Relaxed point defects in Bi4Te3Se3 (R3m)

Each is one defect in a periodic cell, named by the atoms that it adds and removes. Nearby atoms may have rearranged, and its site needn't be the most stable one. Unless it was free, the lattice is the bulk crystal's, which may come from another functional.

Cl in place of one Se atom (Bi28ClSe20Te21, charge +1), relaxed in r2SCAN+rVV10:
70
Lattice="-8.5244 -7.3824 0 2.1311 -11.0736 0 0 -2.4608 20.3454" pbc="T T T"
Bi -4.263 -14.768 0.036
Bi -6.389 -11.082 0.044
Bi -2.121 -11.073 0.046
Bi -8.522 -7.383 0.037
Bi -4.268 -7.381 0.044
Bi 0.004 -7.386 0.037
Bi -2.13 -3.69 0.04
Te -6.404 -13.541 1.825
Te -2.144 -13.522 1.812
Te -4.273 -9.832 1.818
Te 0.007 -9.822 1.83
Te -6.42 -6.131 1.829
Te -2.143 -6.138 1.812
Te -0.007 -2.449 1.815
Se -4.219 -12.319 4.738
Se 0.024 -12.324 4.73
Se -6.393 -8.65 4.732
Se -2.142 -8.605 4.741
Se -4.253 -4.924 4.735
Se 0.007 -4.94 4.731
Cl -6.372 -16.01 4.915
Bi -6.36 -11.109 6.227
Bi -2.109 -11.038 6.232
Bi -4.298 -7.396 6.23
Bi -2.123 -3.696 6.19
Bi -6.382 -18.609 6.322
Bi -4.129 -14.692 6.328
Bi -0.122 -7.312 6.332
Se -4.252 -17.234 8.127
Se -2.166 -13.571 8.073
Se -6.395 -13.534 8.113
Se -4.26 -9.85 8.112
Se 0.004 -9.853 8.114
Se -2.084 -6.182 8.073
Se 0.008 -2.411 8.067
Bi -6.386 -15.994 9.968
Bi -4.279 -12.289 10.007
Bi -6.363 -8.6 10.006
Bi -2.128 -8.638 10
Bi -2.157 -15.989 10.068
Bi 0.025 -12.275 10.054
Bi 0.02 -4.949 10.063
Te -6.399 -18.429 11.79
Te -4.288 -14.75 11.79
Te -6.395 -11.054 11.806
Te -2.142 -11.063 11.796
Te -4.259 -7.376 11.796
Te -0.008 -7.38 11.79
Te -2.138 -3.677 11.801
Te -4.251 -17.245 14.866
Te -6.383 -13.55 14.868
Te -2.119 -13.553 14.869
Te -4.247 -9.859 14.873
Te 0.01 -9.861 14.865
Te -2.117 -6.171 14.873
Te 0.016 -2.476 14.865
Bi -6.397 -15.998 16.659
Bi -2.133 -15.999 16.659
Bi -4.264 -12.307 16.661
Bi -0.001 -12.31 16.657
Bi -6.394 -8.615 16.658
Bi -2.132 -8.617 16.664
Bi -0.001 -4.923 16.66
Se -6.391 -18.456 18.5
Se -4.262 -14.765 18.502
Se 0 -14.767 18.502
Se -6.389 -11.078 18.502
Se -2.133 -11.076 18.503
Se -4.26 -7.384 18.503
Se 0.003 -7.38 18.5

Cl in place of one Se atom (Bi28ClSe20Te21, charge -1), relaxed in r2SCAN+rVV10:
70
Lattice="-8.5244 -7.3824 0 2.1311 -11.0736 0 0 -2.4608 20.3454" pbc="T T T"
Bi -6.391 -18.456 0.045
Bi -4.259 -14.765 0.046
Bi 0.004 -7.383 0.043
Bi -2.128 -3.688 0.049
Bi -6.39 -11.075 0.052
Bi -2.124 -11.073 0.052
Bi -4.262 -7.379 0.054
Te -6.404 -13.535 1.834
Te -2.142 -13.52 1.829
Te -4.273 -9.833 1.834
Te 0.002 -9.821 1.84
Te -6.421 -6.132 1.843
Te -2.138 -6.136 1.828
Te -0.01 -2.447 1.831
Se -4.211 -12.322 4.785
Se 0.052 -12.292 4.778
Se -6.391 -8.648 4.782
Se -2.129 -8.588 4.782
Se -4.244 -4.914 4.775
Se 0.029 -4.944 4.782
Cl -6.379 -15.958 4.919
Bi -2.089 -11.063 6.246
Bi -4.28 -7.401 6.239
Bi -2.096 -3.701 6.209
Bi -6.357 -18.57 6.336
Bi -4.122 -14.726 6.347
Bi -6.353 -11.119 6.251
Bi -0.105 -7.345 6.363
Se -4.254 -17.226 8.132
Se -6.396 -13.564 8.132
Se -2.153 -13.557 8.069
Se 0.014 -9.862 8.127
Se -4.247 -9.846 8.12
Se -2.09 -6.179 8.079
Se 0.011 -2.437 8.074
Bi -6.371 -15.995 9.944
Bi -4.255 -12.29 9.947
Bi 0.045 -12.302 10.005
Bi -6.352 -8.613 9.951
Bi -2.104 -8.632 9.955
Bi -4.265 -4.919 10.006
Bi 0.039 -4.937 9.98
Te -4.272 -14.761 11.749
Te -6.396 -11.068 11.745
Te -2.138 -11.09 11.746
Te -0.002 -7.396 11.748
Te -6.398 -18.465 11.75
Te -4.253 -7.391 11.75
Te -2.136 -3.71 11.76
Te -4.245 -17.245 14.862
Te -6.378 -13.551 14.866
Te -2.115 -13.555 14.865
Te -4.244 -9.859 14.867
Te 0.014 -9.86 14.861
Te -2.114 -6.172 14.868
Te 0.02 -2.477 14.862
Bi -6.394 -16.001 16.655
Bi -2.13 -16 16.656
Bi -4.261 -12.309 16.657
Bi 0.003 -12.311 16.654
Bi -6.391 -8.617 16.655
Bi -2.13 -8.618 16.661
Bi 0.001 -4.924 16.656
Se -6.389 -18.456 18.506
Se -4.26 -14.765 18.51
Se 0.001 -14.768 18.507
Se -6.386 -11.077 18.508
Se -2.131 -11.075 18.51
Se -4.259 -7.386 18.51
Se 0.005 -7.379 18.506

Cl in place of one Se atom (Bi28ClSe20Te21, atomic moments summing to 0.7 μB), relaxed in r2SCAN+rVV10:
70
Lattice="-8.5244 -7.3824 0 2.1311 -11.0736 0 0 -2.4608 20.3454" pbc="T T T"
Bi -4.261 -14.768 0.034
Bi -6.39 -11.077 0.041
Bi -2.124 -11.075 0.041
Bi -8.521 -7.383 0.033
Bi -4.267 -7.379 0.041
Bi 0.004 -7.384 0.032
Bi -2.131 -3.69 0.037
Te -6.403 -13.537 1.823
Te -2.144 -13.521 1.816
Te -4.273 -9.831 1.817
Te 0.004 -9.821 1.823
Te -6.422 -6.13 1.832
Te -2.143 -6.138 1.812
Te -0.013 -2.448 1.815
Se -4.216 -12.332 4.771
Se 0.035 -12.316 4.765
Se -6.393 -8.659 4.768
Se -2.135 -8.604 4.773
Se 0.017 -4.953 4.765
Se -4.253 -4.929 4.767
Cl -6.378 -15.983 4.923
Bi -6.359 -11.126 6.246
Bi -2.101 -11.064 6.248
Bi -4.287 -7.409 6.244
Bi -2.112 -3.71 6.208
Bi -6.37 -18.6 6.339
Bi -4.132 -14.721 6.348
Bi -0.112 -7.338 6.357
Se -4.255 -17.238 8.139
Se -6.396 -13.558 8.135
Se -2.159 -13.575 8.083
Se -4.255 -9.86 8.129
Se 0.007 -9.865 8.132
Se -2.09 -6.189 8.088
Se 0.009 -2.43 8.077
Bi -6.377 -16.005 9.962
Bi -4.268 -12.301 9.985
Bi 0.033 -12.299 10.036
Bi -6.359 -8.618 9.987
Bi -2.12 -8.646 9.982
Bi 0.028 -4.954 10.03
Bi -4.276 -4.93 10.045
Te -6.4 -18.453 11.775
Te -4.278 -14.767 11.778
Te -6.396 -11.07 11.784
Te -2.142 -11.083 11.775
Te -4.256 -7.396 11.777
Te -0.008 -7.394 11.771
Te -2.138 -3.702 11.788
Te -4.251 -17.248 14.858
Te -6.383 -13.553 14.862
Te -2.118 -13.556 14.86
Te -4.245 -9.862 14.866
Te 0.011 -9.862 14.857
Te -2.116 -6.176 14.863
Te 0.019 -2.477 14.856
Bi -2.132 -16.001 16.65
Bi 0 -12.312 16.648
Bi -6.392 -8.617 16.649
Bi -0.002 -4.924 16.65
Bi -6.396 -16.001 16.651
Bi -4.264 -12.311 16.652
Bi -2.131 -8.618 16.656
Se -6.391 -18.457 18.495
Se -4.261 -14.766 18.499
Se 0 -14.768 18.497
Se -6.389 -11.079 18.497
Se -2.133 -11.076 18.499
Se -4.26 -7.386 18.498
Se 0.004 -7.379 18.496

Cl in place of one Se atom (Bi28ClSe20Te21, charge +1), relaxed in HSE06:
70
Lattice="-8.5244 -7.3824 0 2.1311 -11.0736 0 0 -2.4608 20.3454" pbc="T T T"
Bi -6.373 -11.078 0.022
Bi -2.129 -11.05 0.033
Bi -4.274 -7.388 0.027
Bi -4.209 -14.733 0.115
Bi -0.045 -7.349 0.132
Bi 0.004 -0.044 0.117
Te -6.403 -13.502 1.818
Te -2.137 -13.526 1.799
Te -4.275 -9.825 1.788
Te -0.02 -9.839 1.826
Te -6.387 -6.143 1.819
Te -2.145 -6.125 1.801
Te -0.018 -2.442 1.792
Se -6.381 -16.008 4.787
Se -4.249 -12.316 4.788
Se 0.011 -12.32 4.791
Se -6.383 -8.628 4.788
Se -2.119 -8.627 4.787
Se -4.246 -4.934 4.789
Se 0.012 -4.933 4.789
Bi -6.388 -18.456 6.264
Bi -4.259 -14.763 6.263
Bi -6.39 -11.075 6.267
Bi -2.129 -11.074 6.265
Bi -4.259 -7.385 6.263
Bi 0.003 -7.388 6.263
Bi -2.127 -3.692 6.267
Se -4.262 -17.23 8.109
Se -6.393 -13.542 8.111
Se -2.13 -13.537 8.111
Se -4.262 -9.845 8.11
Se 0.002 -9.846 8.112
Se -2.131 -6.159 8.111
Se 0.002 -2.463 8.111
Bi -6.395 -15.991 9.976
Bi -4.262 -12.299 9.969
Bi 0.001 -12.3 9.977
Bi -6.393 -8.603 9.976
Bi -2.129 -8.605 9.973
Bi -4.26 -4.917 9.973
Bi 0.001 -4.918 9.972
Te -6.408 -18.441 11.74
Te -4.275 -14.746 11.734
Te -6.404 -11.06 11.737
Te -2.15 -11.056 11.733
Te -4.273 -7.366 11.738
Te -0.013 -7.364 11.739
Te -2.145 -3.68 11.736
Te -4.237 -17.227 14.889
Te -6.376 -13.545 14.923
Te -2.126 -13.54 14.92
Te -4.247 -9.87 14.914
Te -0.006 -9.849 14.887
Te -2.114 -6.165 14.923
Te 0.012 -2.489 14.895
Bi -6.398 -15.942 16.595
Bi -0.055 -12.331 16.6
Bi -6.343 -8.644 16.587
Bi -2.13 -16.017 16.692
Bi -4.266 -12.304 16.743
Bi -2.119 -8.601 16.693
Bi -0.021 -4.913 16.701
Cl -6.388 -18.454 18.511
Se -4.27 -14.763 18.518
Se 0.01 -14.759 18.512
Se -6.389 -11.059 18.515
Se -2.128 -11.08 18.523
Se -4.262 -7.371 18.507
Se -0.002 -7.39 18.516
Bi -2.127 -6.147 20.329

Cl in place of one Se atom (Bi28ClSe20Te21, atomic moments summing to 0.6 μB), relaxed in HSE06:
70
Lattice="-8.5244 -7.3824 0 2.1311 -11.0736 0 0 -2.4608 20.3454" pbc="T T T"
Bi -6.373 -11.076 0.025
Bi -2.129 -11.049 0.037
Bi -4.272 -7.386 0.029
Bi -4.209 -14.733 0.12
Bi -0.046 -7.348 0.138
Bi 0.004 -0.044 0.125
Te -6.405 -13.5 1.827
Te -2.138 -13.525 1.807
Te -4.276 -9.825 1.794
Te -0.023 -9.84 1.837
Te -6.386 -6.144 1.83
Te -2.145 -6.124 1.809
Te -0.02 -2.445 1.802
Se -6.381 -16.001 4.798
Se -4.248 -12.308 4.801
Se 0.01 -12.314 4.801
Se -6.383 -8.621 4.8
Se -2.117 -8.619 4.798
Se -4.247 -4.927 4.801
Se 0.013 -4.927 4.799
Bi -6.387 -18.459 6.266
Bi -4.257 -14.766 6.267
Bi -6.389 -11.078 6.269
Bi -2.127 -11.076 6.268
Bi -4.258 -7.387 6.266
Bi 0.004 -7.389 6.266
Bi -2.125 -3.695 6.27
Se -4.264 -17.23 8.111
Se -6.394 -13.541 8.113
Se -2.132 -13.538 8.113
Se -4.263 -9.845 8.112
Se -0.001 -9.846 8.115
Se -2.133 -6.159 8.114
Se -0.001 -2.463 8.114
Bi -6.394 -15.99 9.955
Bi -4.261 -12.299 9.95
Bi 0.004 -12.298 9.957
Bi -6.389 -8.604 9.955
Bi -2.126 -8.605 9.954
Bi -4.257 -4.915 9.954
Bi 0.005 -4.918 9.952
Te -6.407 -18.448 11.722
Te -4.279 -14.753 11.719
Te -6.407 -11.066 11.724
Te -2.152 -11.062 11.72
Te -4.276 -7.372 11.722
Te -0.016 -7.37 11.727
Te -2.144 -3.684 11.722
Te -4.235 -17.226 14.888
Te -6.373 -13.544 14.922
Te -2.126 -13.539 14.919
Te -4.246 -9.87 14.913
Te -0.006 -9.847 14.887
Te -2.115 -6.163 14.926
Te 0.012 -2.489 14.896
Bi -6.398 -15.942 16.594
Bi -0.057 -12.332 16.601
Bi -6.342 -8.647 16.585
Bi -2.131 -16.017 16.694
Bi -4.265 -12.306 16.746
Bi -2.12 -8.603 16.696
Bi -0.021 -4.915 16.703
Cl -6.391 -18.453 18.515
Se -4.269 -14.766 18.522
Se 0.01 -14.757 18.515
Se -6.39 -11.059 18.519
Se -2.126 -11.078 18.526
Se -4.263 -7.372 18.51
Se -0.001 -7.39 18.518
Bi -2.128 -6.146 20.332

One Se vacancy (Bi28Se20Te21, charge +2), relaxed in r2SCAN+rVV10:
69
Lattice="-8.5274 -7.3849 0 2.1319 -11.0774 0 0 -2.4616 20.3108" pbc="T T T"
Bi -6.364 -11.081 0.04
Bi -2.131 -11.044 0.06
Bi -4.276 -7.399 0.057
Bi -6.383 -18.444 0.181
Bi -4.248 -14.77 0.175
Bi 0.001 -7.373 0.216
Te -2.158 -13.559 1.825
Te -4.28 -9.827 1.844
Te -2.122 -6.123 1.837
Te -0.024 -2.403 1.814
Te -6.393 -13.483 1.915
Te -0.035 -9.856 1.932
Te -6.361 -6.155 1.926
Se -6.382 -16.012 4.717
Se -4.25 -12.32 4.721
Se -0.002 -12.334 4.717
Se -6.388 -8.637 4.72
Se -2.123 -8.629 4.717
Se -4.242 -4.939 4.719
Se 0.011 -4.922 4.714
Bi -6.391 -18.466 6.22
Bi -4.258 -14.767 6.225
Bi -6.394 -11.081 6.23
Bi -2.132 -11.08 6.225
Bi -4.263 -7.391 6.226
Bi 0.003 -7.393 6.22
Bi -2.126 -3.696 6.231
Se -4.269 -17.243 8.081
Se -6.394 -13.552 8.083
Se -2.132 -13.544 8.085
Se -4.263 -9.848 8.083
Se 0.006 -9.843 8.083
Se -2.131 -6.164 8.083
Se 0.002 -2.46 8.083
Bi -6.397 -15.998 9.966
Bi -4.265 -12.304 9.953
Bi 0.001 -12.308 9.96
Bi -6.394 -8.606 9.963
Bi -2.13 -8.607 9.955
Bi -4.259 -4.922 9.959
Bi 0 -4.92 9.954
Te -6.412 -18.45 11.744
Te -4.264 -14.746 11.74
Te -6.41 -11.071 11.741
Te -2.151 -11.061 11.733
Te -4.272 -7.371 11.741
Te -0.014 -7.362 11.739
Te -2.148 -3.679 11.739
Te -4.226 -17.22 14.778
Te -0.033 -9.845 14.79
Te 0 -2.522 14.799
Te -6.366 -13.596 14.905
Te -2.107 -13.514 14.891
Te -4.277 -9.875 14.881
Te -2.112 -6.171 14.867
Bi -6.408 -16.011 16.544
Bi -0.02 -12.309 16.547
Bi -6.39 -8.626 16.504
Bi -2.132 -16.033 16.664
Bi -2.118 -8.596 16.672
Bi -0.031 -4.918 16.689
Bi -4.267 -12.31 16.782
Se -4.28 -14.78 18.509
Se 0.014 -14.756 18.488
Se -2.118 -11.092 18.515
Se -6.394 -11.048 18.507
Se -4.274 -7.368 18.483
Se 0 -7.405 18.491
Bi -2.129 -6.149 20.265

One Se vacancy (Bi28Se20Te21), relaxed in r2SCAN+rVV10:
69
Lattice="-8.5274 -7.3849 0 2.1319 -11.0774 0 0 -2.4616 20.3108" pbc="T T T"
Bi -4.267 -14.772 0.057
Bi -6.394 -11.08 0.069
Bi -2.127 -11.085 0.063
Bi 2.132 -11.08 0.052
Bi -4.26 -7.388 0.066
Bi 0 -7.388 0.056
Bi -2.132 -3.694 0.057
Te -2.147 -13.528 1.838
Te -4.271 -9.838 1.84
Te 0.005 -9.825 1.848
Te -2.146 -6.136 1.838
Te -0.011 -2.447 1.831
Te -6.411 -13.554 1.854
Te -6.432 -6.129 1.85
Se -4.257 -12.342 4.761
Se 0.04 -12.314 4.76
Se -6.39 -8.627 4.757
Se -2.084 -8.609 4.761
Se 0.017 -4.953 4.764
Se -4.293 -4.914 4.763
Bi -4.354 -14.816 6.22
Bi -6.385 -11.08 6.222
Bi -2.117 -11.072 6.249
Bi 0.123 -7.463 6.238
Bi -4.241 -7.394 6.227
Bi -2.13 -3.703 6.224
Bi -6.382 -18.408 6.252
Se -4.276 -17.221 8.116
Se -6.399 -13.558 8.108
Se -2.186 -13.547 8.068
Se 0.019 -9.859 8.102
Se -4.246 -9.839 8.104
Se -2.076 -6.196 8.076
Se -0.024 -2.379 8.058
Bi -4.226 -4.952 9.923
Bi 0.021 -4.898 9.945
Bi -6.365 -15.994 9.987
Bi -4.263 -12.298 9.983
Bi -0.036 -12.316 10.001
Bi -6.394 -8.603 9.989
Bi -2.119 -8.605 9.976
Te -4.25 -14.745 11.746
Te -4.264 -7.366 11.748
Te -2.143 -3.705 11.743
Te -6.407 -18.439 11.758
Te -6.424 -11.055 11.761
Te -2.17 -11.056 11.774
Te -0.006 -7.35 11.755
Te -4.254 -17.247 14.848
Te -6.387 -13.556 14.847
Te -2.119 -13.557 14.849
Te -4.251 -9.86 14.848
Te 0.007 -9.859 14.845
Te 0.009 -2.475 14.843
Te -2.115 -6.173 14.858
Bi -6.401 -16.001 16.635
Bi -2.135 -16.004 16.637
Bi -4.269 -12.31 16.635
Bi -0.003 -12.311 16.631
Bi -6.4 -8.615 16.632
Bi -2.134 -8.617 16.641
Bi 0 -4.924 16.638
Se -6.397 -18.459 18.483
Se -4.263 -14.769 18.486
Se -0.002 -14.77 18.483
Se -6.391 -11.085 18.491
Se -2.141 -11.079 18.488
Se -4.265 -7.389 18.487
Se 0.003 -7.38 18.482

One Se vacancy (Bi28Se20Te21, charge +1, atomic moments summing to 0.6 μB), relaxed in r2SCAN+rVV10:
69
Lattice="-8.5274 -7.3849 0 2.1319 -11.0774 0 0 -2.4616 20.3108" pbc="T T T"
Bi -6.395 -18.462 0.031
Bi -4.266 -14.773 0.031
Bi -6.395 -11.078 0.041
Bi -2.129 -11.079 0.036
Bi -4.266 -7.384 0.039
Bi 0 -7.386 0.028
Bi -2.134 -3.691 0.032
Te -6.41 -13.553 1.82
Te -2.144 -13.519 1.803
Te -4.276 -9.833 1.81
Te 0.006 -9.818 1.82
Te -6.432 -6.127 1.828
Te -2.146 -6.139 1.802
Te -0.014 -2.447 1.802
Se 0.043 -12.327 4.746
Se -6.396 -8.664 4.748
Se -4.215 -12.325 4.756
Se -2.139 -8.594 4.757
Se -4.253 -4.909 4.752
Se 0.005 -4.947 4.751
Bi -6.361 -11.121 6.242
Bi -4.299 -7.4 6.244
Bi -2.11 -3.696 6.202
Bi -6.368 -18.56 6.282
Bi -4.165 -14.722 6.29
Bi -2.097 -11.032 6.251
Bi -0.063 -7.37 6.302
Se -2.212 -13.581 8.045
Se -4.247 -17.236 8.148
Se -6.404 -13.541 8.132
Se 0.002 -9.867 8.134
Se -4.251 -9.847 8.112
Se -2.046 -6.217 8.056
Se -0.001 -2.366 8.052
Bi -6.374 -16 9.967
Bi -4.288 -12.292 10.013
Bi -6.365 -8.597 10.014
Bi -2.112 -8.64 10.005
Bi -4.258 -4.943 10.047
Bi 0.038 -4.921 10.034
Bi -0.004 -12.298 10.075
Te -6.397 -18.434 11.786
Te -4.28 -14.75 11.783
Te -6.405 -11.056 11.807
Te -2.161 -11.069 11.806
Te -4.258 -7.381 11.797
Te 0.004 -7.373 11.783
Te -2.13 -3.7 11.807
Te -4.256 -17.25 14.828
Te -6.389 -13.558 14.83
Te -2.12 -13.558 14.829
Te -4.248 -9.862 14.839
Te 0.006 -9.861 14.825
Te -2.117 -6.176 14.838
Te 0.015 -2.47 14.828
Bi -6.403 -16.003 16.619
Bi -2.135 -16.004 16.617
Bi -4.269 -12.312 16.618
Bi -0.004 -12.312 16.613
Bi -6.398 -8.613 16.618
Bi -2.132 -8.616 16.627
Bi -0.002 -4.924 16.619
Se -6.396 -18.459 18.459
Se -4.264 -14.769 18.466
Se -0.002 -14.769 18.461
Se -6.392 -11.086 18.467
Se -2.142 -11.076 18.465
Se -4.264 -7.386 18.464
Se 0.004 -7.378 18.458

One Se vacancy (Bi28Se20Te21, charge -2), loosely relaxed in r2SCAN+rVV10:
69
Lattice="-8.5274 -7.3849 0 2.1319 -11.0774 0 0 -2.4616 20.3108" pbc="T T T"
Bi -4.267 -14.769 0.08
Bi -6.401 -11.075 0.105
Bi -2.132 -11.077 0.099
Bi 2.128 -11.078 0.085
Bi -4.26 -7.384 0.094
Bi -0.001 -7.389 0.084
Bi -2.134 -3.696 0.093
Te -6.413 -13.559 1.879
Te -2.151 -13.527 1.869
Te -4.276 -9.83 1.883
Te 0.008 -9.82 1.884
Te -6.441 -6.123 1.875
Te -2.148 -6.145 1.873
Te -0.02 -2.452 1.877
Se -4.275 -12.37 4.761
Se 0.048 -12.293 4.773
Se -6.388 -8.568 4.774
Se -2.037 -8.638 4.771
Se 0.04 -4.995 4.763
Se -4.287 -4.932 4.757
Bi -6.352 -18.262 6.192
Bi -4.362 -14.883 6.177
Bi -6.388 -11.087 6.202
Bi -2.106 -11.112 6.243
Bi 0.163 -7.513 6.221
Bi -4.225 -7.389 6.221
Bi -2.108 -3.703 6.242
Se -2.186 -13.605 8.022
Se -2.067 -6.189 8.044
Se -0.033 -2.329 8.02
Se -4.254 -17.21 8.093
Se -6.376 -13.521 8.116
Se -4.272 -9.852 8.1
Se -0.044 -9.868 8.132
Bi 0.014 -4.873 9.833
Bi -4.253 -12.294 9.941
Bi -0.03 -12.335 9.941
Bi -6.389 -8.601 9.938
Bi -2.119 -8.613 9.907
Bi -4.195 -4.977 9.944
Bi -6.376 -15.981 9.957
Te -6.437 -18.473 11.715
Te -4.259 -14.755 11.709
Te -6.42 -11.069 11.698
Te -2.16 -11.031 11.747
Te -0.021 -7.317 11.679
Te -2.113 -3.688 11.744
Te -4.309 -7.38 11.757
Te -4.261 -17.246 14.848
Te -2.128 -13.553 14.846
Te -6.39 -13.558 14.856
Te -4.252 -9.862 14.856
Te 0.013 -9.856 14.855
Te -2.117 -6.169 14.859
Te 0.009 -2.478 14.852
Bi -2.138 -16 16.645
Bi -0.008 -12.316 16.641
Bi -6.399 -8.61 16.643
Bi -6.402 -15.999 16.657
Bi -4.274 -12.309 16.659
Bi -2.136 -8.615 16.654
Bi -0.007 -4.927 16.658
Se -6.407 -18.471 18.51
Se -4.253 -14.755 18.515
Se -0.011 -14.774 18.506
Se -6.396 -11.088 18.516
Se -2.147 -11.073 18.511
Se -4.269 -7.389 18.505
Se 0.002 -7.378 18.514

One Se vacancy (Bi28Se20Te21, charge -1, atomic moments summing to 0.7 μB), loosely relaxed in r2SCAN+rVV10:
69
Lattice="-8.5274 -7.3849 0 2.1319 -11.0774 0 0 -2.4616 20.3108" pbc="T T T"
Bi -6.396 -18.463 0.059
Bi -4.268 -14.771 0.064
Bi -6.397 -11.078 0.079
Bi -2.13 -11.084 0.072
Bi -4.26 -7.386 0.073
Bi 0 -7.389 0.064
Bi -2.132 -3.695 0.067
Te -2.148 -13.528 1.845
Te -2.145 -6.14 1.849
Te -0.014 -2.445 1.845
Te -6.413 -13.553 1.862
Te -4.273 -9.833 1.852
Te 0.006 -9.826 1.856
Te -6.434 -6.129 1.856
Se -4.267 -12.353 4.774
Se 0.044 -12.307 4.779
Se -6.388 -8.601 4.778
Se -2.061 -8.624 4.778
Se 0.03 -4.974 4.774
Se -4.295 -4.923 4.767
Bi -6.366 -18.352 6.243
Bi -4.37 -14.854 6.2
Bi -6.386 -11.083 6.225
Bi 0.157 -7.49 6.227
Bi -4.231 -7.388 6.235
Bi -2.126 -3.709 6.24
Bi -2.113 -11.09 6.258
Se -0.029 -2.354 8.045
Se -4.269 -17.209 8.113
Se -2.184 -13.574 8.06
Se -6.388 -13.541 8.126
Se -0.006 -9.862 8.128
Se -4.256 -9.844 8.11
Se -2.078 -6.189 8.074
Bi -2.12 -8.605 9.947
Bi -4.208 -4.958 9.937
Bi 0.014 -4.889 9.897
Bi -6.366 -15.988 9.981
Bi -4.253 -12.299 9.968
Bi -0.037 -12.327 9.975
Bi -6.393 -8.601 9.969
Te -6.422 -18.457 11.741
Te -4.253 -14.748 11.737
Te -6.423 -11.059 11.728
Te -0.014 -7.332 11.722
Te -2.163 -11.04 11.764
Te -4.286 -7.373 11.755
Te -2.128 -3.692 11.751
Te -4.26 -17.249 14.839
Te -6.388 -13.557 14.842
Te -2.123 -13.556 14.84
Te -4.253 -9.86 14.846
Te 0.011 -9.858 14.838
Te -2.118 -6.174 14.849
Te 0.009 -2.475 14.838
Bi -6.402 -16 16.636
Bi -2.137 -16.003 16.633
Bi -4.271 -12.31 16.637
Bi -0.005 -12.312 16.628
Bi -6.401 -8.613 16.631
Bi -2.135 -8.618 16.64
Bi -0.003 -4.924 16.637
Se -6.401 -18.462 18.488
Se -4.26 -14.764 18.493
Se -0.006 -14.773 18.487
Se -6.393 -11.087 18.496
Se -2.143 -11.077 18.493
Se -4.267 -7.389 18.489
Se 0.002 -7.379 18.49

One Se vacancy (Bi28Se20Te21, charge +2), relaxed in HSE06:
69
Lattice="-8.5274 -7.3849 0 2.1319 -11.0774 0 0 -2.4616 20.3108" pbc="T T T"
Bi -4.267 -14.77 0.008
Bi -6.393 -11.073 0.012
Bi -2.134 -11.082 0.011
Bi -8.526 -7.385 0.009
Bi -4.258 -7.388 0.008
Bi 0.001 -7.386 0.004
Bi -2.135 -3.692 0.005
Te -6.412 -13.54 1.757
Te -2.143 -13.527 1.754
Te -4.275 -9.834 1.76
Te -0.002 -9.827 1.755
Te -6.416 -6.137 1.758
Te -2.143 -6.142 1.752
Te -0.015 -2.452 1.752
Se -4.186 -12.304 4.772
Se 0.027 -12.348 4.752
Se -6.386 -8.691 4.763
Se -2.175 -8.586 4.779
Se -4.233 -4.912 4.762
Se -0.006 -4.932 4.758
Bi -6.332 -11.152 6.244
Bi -2.119 -3.695 6.161
Bi -6.37 -18.746 6.333
Bi -4.017 -14.626 6.349
Bi -2.091 -10.989 6.255
Bi -4.342 -7.406 6.254
Bi -0.227 -7.253 6.367
Se -2.191 -13.59 8.05
Se 0.016 -2.375 8.041
Se -4.25 -17.244 8.14
Se -6.397 -13.536 8.111
Se -4.259 -9.853 8.112
Se 0.002 -9.854 8.116
Se -2.064 -6.201 8.055
Bi -6.384 -15.998 9.946
Bi -4.314 -12.29 10.024
Bi -2.11 -8.668 10.009
Bi -6.341 -8.574 10.019
Bi -2.183 -16.005 10.122
Bi 0.03 -12.251 10.104
Bi 0.046 -4.967 10.117
Te -6.395 -18.416 11.765
Te -4.308 -14.759 11.777
Te -6.391 -11.053 11.803
Te -2.155 -11.073 11.787
Te -4.242 -7.394 11.794
Te 0.009 -7.395 11.776
Te -2.13 -3.678 11.79
Te -4.25 -17.256 14.867
Te -6.384 -13.555 14.865
Te -2.122 -13.557 14.863
Te -4.251 -9.862 14.867
Te 0.013 -9.857 14.87
Te -2.121 -6.168 14.868
Te 0.008 -2.474 14.865
Bi -6.4 -16.004 16.632
Bi -2.132 -16.004 16.628
Bi -4.268 -12.312 16.63
Bi -0.004 -12.314 16.624
Bi -6.398 -8.618 16.627
Bi -2.135 -8.617 16.634
Bi -0.002 -4.927 16.627
Se 0.007 -7.382 18.446
Se -6.394 -18.462 18.453
Se -4.257 -14.767 18.46
Se 0 -14.767 18.453
Se -6.393 -11.092 18.458
Se -2.142 -11.074 18.456
Se -4.265 -7.387 18.453
